Relaxed structures from a DFT study of Ta(N(CH3)2)3N adsorbed on N-terminated ε-TaN(10-11)

They can include metastable forms and reference structures, such as a clean host or a free molecule. Learned potentials proposed many of the starting structures, and made any amorphous part.

A slab (C6H18N88Ta85), relaxed in rev-vdW-DF2 with the first 98 atoms held:
197
Lattice="14.9646 0 0 -5.2147 13.088 0 0 0 27.5" pbc="T T F"
N 11.251 1.442 6
N 1.955 3.312 6
N 7.623 5.182 6
N -1.673 7.051 6
N 3.996 8.921 6
N 9.664 10.791 6
N 0.368 12.661 6
Ta 7.607 0.112 6.553
Ta 13.276 1.981 6.553
Ta 3.98 3.851 6.553
Ta 9.648 5.721 6.553
Ta 0.352 7.59 6.553
Ta 6.02 9.46 6.553
Ta -3.276 11.33 6.553
N 3.023 0.073 6.961
Ta 1.599 1.541 6.961
N 8.692 1.943 6.961
Ta 7.267 3.411 6.961
N -0.604 3.812 6.961
Ta -2.029 5.281 6.961
N 5.064 5.682 6.961
Ta 3.64 7.15 6.961
N 10.732 7.552 6.961
Ta 9.308 9.02 6.961
N 1.436 9.422 6.961
Ta 0.012 10.89 6.961
N 7.105 11.291 6.961
Ta 5.68 12.76 6.961
Ta 4.886 1.101 7.369
Ta 10.555 2.971 7.369
Ta 1.259 4.841 7.369
Ta 6.927 6.711 7.369
Ta -2.369 8.58 7.369
Ta 3.3 10.45 7.369
Ta 8.968 12.32 7.369
N -0.182 1.239 7.922
N 5.487 3.109 7.922
N 11.155 4.979 7.922
N 1.859 6.848 7.922
N 7.527 8.718 7.922
N -1.769 10.588 7.922
N 3.9 12.457 7.922
N 6.716 0.673 8.447
N 12.385 2.542 8.447
N 3.089 4.412 8.447
N 8.757 6.282 8.447
N -0.539 8.151 8.447
N 5.129 10.021 8.447
N -4.167 11.891 8.447
Ta 8.741 1.212 9
Ta -0.555 3.081 9
Ta 5.113 4.951 9
Ta 10.782 6.821 9
Ta 1.486 8.69 9
Ta 7.154 10.56 9
Ta -2.142 12.43 9
Ta 12.029 0.772 9.408
N 4.157 1.173 9.408
Ta 2.733 2.641 9.408
N 9.826 3.043 9.408
Ta 8.401 4.511 9.408
N 0.529 4.912 9.408
Ta -0.895 6.381 9.408
N 6.198 6.782 9.408
Ta 4.773 8.251 9.408
N -3.098 8.652 9.408
Ta 10.442 10.12 9.408
N 2.57 10.521 9.408
Ta 1.146 11.99 9.408
N 8.239 12.391 9.408
Ta 0.352 0.332 9.816
Ta 6.02 2.201 9.816
Ta 11.689 4.071 9.816
Ta 2.393 5.941 9.816
Ta 8.061 7.811 9.816
Ta -1.235 9.68 9.816
Ta 4.433 11.55 9.816
N 10.248 0.469 10.369
N 0.952 2.339 10.369
N 6.62 4.209 10.369
N 12.289 6.078 10.369
N 2.993 7.948 10.369
N 8.661 9.818 10.369
N -0.635 11.688 10.369
N 7.85 1.772 10.894
N -1.446 3.642 10.894
N 4.223 5.512 10.894
N 9.891 7.382 10.894
N 0.595 9.251 10.894
N 6.263 11.121 10.894
N -3.033 12.991 10.894
Ta 4.206 0.442 11.447
Ta 9.875 2.312 11.447
Ta 0.579 4.181 11.447
Ta 6.247 6.051 11.447
Ta -3.049 7.921 11.447
Ta 2.619 9.79 11.447
Ta 8.288 11.66 11.447
N 14.586 0.398 11.856
Ta 13.173 1.868 11.856
N 5.289 2.264 11.859
Ta 3.877 3.734 11.855
N 10.964 4.135 11.854
Ta 9.551 5.604 11.852
N 1.669 6.003 11.859
Ta 0.256 7.474 11.852
N 7.341 7.874 11.855
Ta 5.923 9.345 11.856
N -1.962 9.743 11.855
Ta -3.377 11.218 11.862
N 3.714 11.618 11.864
Ta 2.296 13.085 11.85
Ta 1.476 1.427 12.273
Ta 7.152 3.298 12.267
Ta 12.82 5.175 12.262
Ta 3.527 7.039 12.268
Ta 9.207 8.919 12.27
Ta -0.094 10.774 12.263
Ta 5.568 12.659 12.27
N 11.383 1.575 12.797
N 2.088 3.445 12.798
N 7.763 5.309 12.794
N -1.53 7.185 12.792
N 4.133 9.054 12.8
N 9.8 10.933 12.81
N 0.51 12.791 12.791
N 3.304 0.956 13.346
N 8.97 2.831 13.334
N -0.328 4.712 13.322
N 5.345 6.567 13.338
N 1.721 10.306 13.335
N 7.379 12.156 13.345
N 11.016 8.439 13.356
Ta 5.369 1.597 13.935
Ta 11.056 3.457 13.927
Ta 1.752 5.341 13.935
Ta 7.422 7.21 13.928
Ta -1.869 9.075 13.928
Ta 3.789 10.959 13.939
Ta 9.443 12.78 13.92
Ta -2.297 12.236 14.246
Ta 8.55 1.043 14.271
N 0.735 1.546 14.31
Ta -0.734 2.931 14.256
N 6.428 3.42 14.322
Ta 4.931 4.769 14.271
N 12.109 5.287 14.32
Ta 10.606 6.628 14.267
N 2.805 7.158 14.326
Ta 1.31 8.512 14.275
N 8.471 9.011 14.292
Ta 6.965 10.348 14.255
N -0.812 10.887 14.318
N 4.836 12.782 14.325
Ta 2.645 2.607 14.619
Ta 8.327 4.475 14.594
Ta -0.967 6.348 14.593
Ta 4.703 8.219 14.592
Ta 1.07 11.96 14.593
Ta 11.936 0.688 14.665
Ta 10.374 10.018 14.676
N 12.493 2.585 15.129
N 6.801 0.699 15.164
N 3.181 4.432 15.159
N 8.849 6.301 15.156
N -0.445 8.177 15.161
N 5.215 10.045 15.167
N -4.024 11.958 15.266
N 8.185 12.913 15.775
H 2.451 1.586 16.631
N 9.975 9.968 16.832
H 7.954 9.298 16.916
Ta 9.527 12.156 16.873
H 9.162 8.03 17.197
H -2.937 10.411 17.245
H -2.365 13.036 17.232
H 0.276 2.596 17.384
C 8.925 9.09 17.387
C 2.266 0.841 17.489
H -3.425 8.75 17.626
C -3.76 9.802 17.647
H 6.573 11.736 17.597
N 0.881 0.577 17.657
C 0.166 1.768 18.117
H 14.06 1.562 18.235
H 2.718 1.338 18.366
H 8.827 9.256 18.472
C 7.003 11.731 18.608
N 8.444 11.951 18.571
H -3.951 10.084 18.701
H 0.572 2.12 19.084
H 6.753 10.759 19.077
H 6.504 12.521 19.204
C 9.005 11.919 19.912
H 10.077 12.164 19.893
H 8.881 10.927 20.39
H 8.497 12.657 20.564

A slab (C6H18N88Ta85), relaxed in rev-vdW-DF2 with the first 98 atoms held:
197
Lattice="14.9646 0 0 -5.2147 13.088 0 0 0 27.5" pbc="T T F"
N 11.251 1.442 6
N 1.955 3.312 6
N 7.623 5.182 6
N -1.673 7.051 6
N 3.996 8.921 6
N 9.664 10.791 6
N 0.368 12.661 6
Ta 7.607 0.112 6.553
Ta 13.276 1.981 6.553
Ta 3.98 3.851 6.553
Ta 9.648 5.721 6.553
Ta 0.352 7.59 6.553
Ta 6.02 9.46 6.553
Ta -3.276 11.33 6.553
N 3.023 0.073 6.961
Ta 1.599 1.541 6.961
N 8.692 1.943 6.961
Ta 7.267 3.411 6.961
N -0.604 3.812 6.961
Ta -2.029 5.281 6.961
N 5.064 5.682 6.961
Ta 3.64 7.15 6.961
N 10.732 7.552 6.961
Ta 9.308 9.02 6.961
N 1.436 9.422 6.961
Ta 0.012 10.89 6.961
N 7.105 11.291 6.961
Ta 5.68 12.76 6.961
Ta 4.886 1.101 7.369
Ta 10.555 2.971 7.369
Ta 1.259 4.841 7.369
Ta 6.927 6.711 7.369
Ta -2.369 8.58 7.369
Ta 3.3 10.45 7.369
Ta 8.968 12.32 7.369
N -0.182 1.239 7.922
N 5.487 3.109 7.922
N 11.155 4.979 7.922
N 1.859 6.848 7.922
N 7.527 8.718 7.922
N -1.769 10.588 7.922
N 3.9 12.457 7.922
N 6.716 0.673 8.447
N 12.385 2.542 8.447
N 3.089 4.412 8.447
N 8.757 6.282 8.447
N -0.539 8.151 8.447
N 5.129 10.021 8.447
N -4.167 11.891 8.447
Ta 8.741 1.212 9
Ta -0.555 3.081 9
Ta 5.113 4.951 9
Ta 10.782 6.821 9
Ta 1.486 8.69 9
Ta 7.154 10.56 9
Ta -2.142 12.43 9
Ta 12.029 0.772 9.408
N 4.157 1.173 9.408
Ta 2.733 2.641 9.408
N 9.826 3.043 9.408
Ta 8.401 4.511 9.408
N 0.529 4.912 9.408
Ta -0.895 6.381 9.408
N 6.198 6.782 9.408
Ta 4.773 8.251 9.408
N -3.098 8.652 9.408
Ta 10.442 10.12 9.408
N 2.57 10.521 9.408
Ta 1.146 11.99 9.408
N 8.239 12.391 9.408
Ta 0.352 0.332 9.816
Ta 6.02 2.201 9.816
Ta 11.689 4.071 9.816
Ta 2.393 5.941 9.816
Ta 8.061 7.811 9.816
Ta -1.235 9.68 9.816
Ta 4.433 11.55 9.816
N 10.248 0.469 10.369
N 0.952 2.339 10.369
N 6.62 4.209 10.369
N 12.289 6.078 10.369
N 2.993 7.948 10.369
N 8.661 9.818 10.369
N -0.635 11.688 10.369
N 7.85 1.772 10.894
N -1.446 3.642 10.894
N 4.223 5.512 10.894
N 9.891 7.382 10.894
N 0.595 9.251 10.894
N 6.263 11.121 10.894
N -3.033 12.991 10.894
Ta 4.206 0.442 11.447
Ta 9.875 2.312 11.447
Ta 0.579 4.181 11.447
Ta 6.247 6.051 11.447
Ta -3.049 7.921 11.447
Ta 2.619 9.79 11.447
Ta 8.288 11.66 11.447
N 14.59 0.395 11.855
Ta 13.174 1.87 11.862
N 5.301 2.269 11.864
Ta 3.883 3.736 11.85
N 10.959 4.138 11.856
Ta 9.545 5.607 11.856
N 1.662 6.003 11.859
Ta 0.249 7.473 11.855
N 7.336 7.874 11.854
Ta 5.923 9.343 11.852
N -1.958 9.743 11.859
Ta -3.371 11.213 11.852
N 3.713 11.614 11.856
Ta 2.296 13.085 11.856
Ta 1.493 1.426 12.263
Ta 7.155 3.311 12.27
Ta 12.813 5.167 12.273
Ta 3.524 7.037 12.267
Ta 9.193 8.914 12.262
Ta -0.101 10.778 12.268
Ta 5.579 12.658 12.27
N 11.387 1.584 12.81
N 2.096 3.443 12.791
N 7.755 5.314 12.796
N -1.539 7.184 12.798
N 4.135 9.049 12.794
N 9.807 10.924 12.792
N 0.506 12.794 12.8
N 3.308 0.958 13.335
N 8.966 2.808 13.345
N -0.324 4.695 13.346
N 5.342 6.57 13.334
N 11.009 8.451 13.322
N 1.718 10.307 13.338
N 7.389 12.178 13.356
Ta 5.375 1.61 13.939
Ta 11.029 3.431 13.92
Ta 1.741 5.336 13.935
Ta 7.428 7.196 13.926
Ta -1.876 9.08 13.936
Ta 3.794 10.949 13.928
Ta 9.468 12.814 13.928
Ta -0.71 2.887 14.246
Ta 8.553 1 14.255
N 0.775 1.539 14.318
N 6.423 3.434 14.325
Ta 4.922 4.782 14.271
N 12.072 5.285 14.311
Ta 10.603 6.67 14.256
N 2.8 7.159 14.322
Ta 1.303 8.508 14.271
N 8.482 9.026 14.32
Ta 6.978 10.367 14.266
N -0.823 10.897 14.326
Ta -2.318 12.251 14.275
N 4.844 12.75 14.292
Ta 2.657 2.611 14.592
Ta -0.984 6.346 14.62
Ta 4.699 8.214 14.594
Ta 10.37 10.088 14.593
Ta 1.075 11.959 14.592
Ta 11.962 0.669 14.676
Ta 8.309 4.427 14.664
N 8.865 6.324 15.129
N 6.802 0.697 15.167
N 3.173 4.439 15.164
N -0.447 8.171 15.159
N 5.221 10.04 15.156
N -4.072 11.916 15.161
N 12.526 2.609 15.266
N 9.77 3.563 15.774
H -1.179 5.302 16.627
N 11.572 0.615 16.833
Ta 11.11 2.801 16.872
H 4.345 13.004 16.914
H 13.62 1.081 17.242
H -0.781 3.671 17.247
H 5.572 11.757 17.208
H 11.61 6.326 17.396
C 5.318 12.814 17.39
C -1.365 4.567 17.493
C 12.803 0.466 17.647
H 8.156 2.365 17.581
H 7.935 12.505 17.631
N 12.214 4.305 17.664
C 11.501 5.496 18.126
H 10.43 5.29 18.244
H -0.914 5.074 18.366
H 5.214 12.986 18.474
C 8.582 2.356 18.593
N 10.021 2.587 18.565
H 12.61 0.75 18.7
H 8.336 1.378 19.053
H 11.908 5.845 19.094
H 8.074 3.137 19.192
C 10.575 2.554 19.909
H 11.646 2.803 19.896
H 10.453 1.56 20.384
H 10.06 3.288 20.56

A slab (C6H18N88Ta85), relaxed in rev-vdW-DF2 with the first 98 atoms held:
197
Lattice="14.9646 0 0 -5.2147 13.088 0 0 0 27.5" pbc="T T F"
N 11.251 1.442 6
N 1.955 3.312 6
N 7.623 5.182 6
N -1.673 7.051 6
N 3.996 8.921 6
N 9.664 10.791 6
N 0.368 12.661 6
Ta 7.607 0.112 6.553
Ta 13.276 1.981 6.553
Ta 3.98 3.851 6.553
Ta 9.648 5.721 6.553
Ta 0.352 7.59 6.553
Ta 6.02 9.46 6.553
Ta -3.276 11.33 6.553
N 3.023 0.073 6.961
Ta 1.599 1.541 6.961
N 8.692 1.943 6.961
Ta 7.267 3.411 6.961
N -0.604 3.812 6.961
Ta -2.029 5.281 6.961
N 5.064 5.682 6.961
Ta 3.64 7.15 6.961
N 10.732 7.552 6.961
Ta 9.308 9.02 6.961
N 1.436 9.422 6.961
Ta 0.012 10.89 6.961
N 7.105 11.291 6.961
Ta 5.68 12.76 6.961
Ta 4.886 1.101 7.369
Ta 10.555 2.971 7.369
Ta 1.259 4.841 7.369
Ta 6.927 6.711 7.369
Ta -2.369 8.58 7.369
Ta 3.3 10.45 7.369
Ta 8.968 12.32 7.369
N -0.182 1.239 7.922
N 5.487 3.109 7.922
N 11.155 4.979 7.922
N 1.859 6.848 7.922
N 7.527 8.718 7.922
N -1.769 10.588 7.922
N 3.9 12.457 7.922
N 6.716 0.673 8.447
N 12.385 2.542 8.447
N 3.089 4.412 8.447
N 8.757 6.282 8.447
N -0.539 8.151 8.447
N 5.129 10.021 8.447
N -4.167 11.891 8.447
Ta 8.741 1.212 9
Ta -0.555 3.081 9
Ta 5.113 4.951 9
Ta 10.782 6.821 9
Ta 1.486 8.69 9
Ta 7.154 10.56 9
Ta -2.142 12.43 9
Ta 12.029 0.772 9.408
N 4.157 1.173 9.408
Ta 2.733 2.641 9.408
N 9.826 3.043 9.408
Ta 8.401 4.511 9.408
N 0.529 4.912 9.408
Ta -0.895 6.381 9.408
N 6.198 6.782 9.408
Ta 4.773 8.251 9.408
N -3.098 8.652 9.408
Ta 10.442 10.12 9.408
N 2.57 10.521 9.408
Ta 1.146 11.99 9.408
N 8.239 12.391 9.408
Ta 0.352 0.332 9.816
Ta 6.02 2.201 9.816
Ta 11.689 4.071 9.816
Ta 2.393 5.941 9.816
Ta 8.061 7.811 9.816
Ta -1.235 9.68 9.816
Ta 4.433 11.55 9.816
N 10.248 0.469 10.369
N 0.952 2.339 10.369
N 6.62 4.209 10.369
N 12.289 6.078 10.369
N 2.993 7.948 10.369
N 8.661 9.818 10.369
N -0.635 11.688 10.369
N 7.85 1.772 10.894
N -1.446 3.642 10.894
N 4.223 5.512 10.894
N 9.891 7.382 10.894
N 0.595 9.251 10.894
N 6.263 11.121 10.894
N -3.033 12.991 10.894
Ta 4.206 0.442 11.447
Ta 9.875 2.312 11.447
Ta 0.579 4.181 11.447
Ta 6.247 6.051 11.447
Ta -3.049 7.921 11.447
Ta 2.619 9.79 11.447
Ta 8.288 11.66 11.447
N 14.576 0.414 11.83
Ta 13.155 1.874 11.846
N 5.284 2.269 11.861
Ta 3.865 3.734 11.862
N 10.96 4.135 11.856
Ta 9.549 5.606 11.855
N 1.67 5.998 11.861
Ta 0.257 7.471 11.853
N 7.343 7.875 11.859
Ta 5.922 9.342 11.855
N -1.955 9.735 11.854
Ta -3.36 11.216 11.853
N 3.718 11.615 11.863
Ta 2.3 13.084 11.852
Ta 1.484 1.447 12.254
Ta 7.147 3.298 12.271
Ta 12.813 5.179 12.26
Ta 3.524 7.029 12.27
Ta 9.211 8.922 12.281
Ta -0.083 10.766 12.261
Ta 5.573 12.656 12.281
N 11.381 1.566 12.811
N 2.082 3.438 12.813
N 7.761 5.31 12.798
N -1.534 7.186 12.792
N 4.13 9.042 12.8
N 9.818 10.937 12.804
N 0.514 12.79 12.792
N 3.308 0.987 13.35
N 8.963 2.83 13.336
N -0.334 4.728 13.306
N 5.34 6.549 13.345
N 1.731 10.295 13.336
N 11.013 8.457 13.378
N 7.391 12.153 13.384
Ta 5.378 1.584 13.937
Ta 11.038 3.458 13.932
Ta 1.754 5.302 13.943
Ta 7.421 7.212 13.933
Ta -1.873 9.071 13.933
Ta 3.796 10.952 13.934
Ta 9.456 12.812 13.861
N 0.675 1.581 14.196
Ta -0.765 2.961 14.223
Ta 6.945 10.334 14.243
Ta -2.189 12.246 14.199
Ta 8.57 1.039 14.277
N 6.413 3.419 14.328
Ta 4.897 4.743 14.286
N 12.102 5.29 14.322
Ta 10.603 6.639 14.274
N 2.803 7.132 14.331
Ta 1.307 8.496 14.274
N 8.475 9.03 14.314
N -0.762 10.849 14.327
N 4.853 12.773 14.335
Ta 8.319 4.48 14.599
Ta -0.976 6.343 14.593
Ta 4.699 8.199 14.593
Ta 1.085 11.955 14.592
Ta 11.966 0.708 14.668
Ta 2.555 2.502 14.746
Ta 10.366 10.094 14.669
N 12.479 2.602 15.136
N -3.927 12.048 15.149
N 6.818 0.697 15.164
N 3.147 4.352 15.184
N 8.845 6.306 15.162
N -0.446 8.167 15.164
N 5.198 10.029 15.165
N 13.651 0.054 15.802
N 1.774 1.462 16.736
Ta -4.983 12.719 16.749
H 0.128 2.822 16.927
H 7.737 10.417 16.879
N 9.861 10.485 16.85
H 3.451 0.209 17.157
H 8.534 8.87 17.29
H -3.02 10.363 17.325
C 1.074 2.574 17.439
C 8.597 9.967 17.403
H 1.69 3.492 17.461
C 2.95 1.101 17.567
H 3.706 1.909 17.578
H 11.044 8.855 17.577
C 10.98 9.954 17.668
H 12.945 0.761 18.28
H 0.833 2.292 18.48
H 8.507 10.225 18.474
H 2.658 0.913 18.617
H 10.833 10.198 18.736
N 9.612 12.969 18.718
C 13.56 0.483 19.145
H -3.576 12.197 19.58
H 13.744 1.395 19.745
H 7.769 12.867 19.776
C -4.538 12.637 19.876
H 0.889 0.451 20.483
H 9.908 11.915 20.536
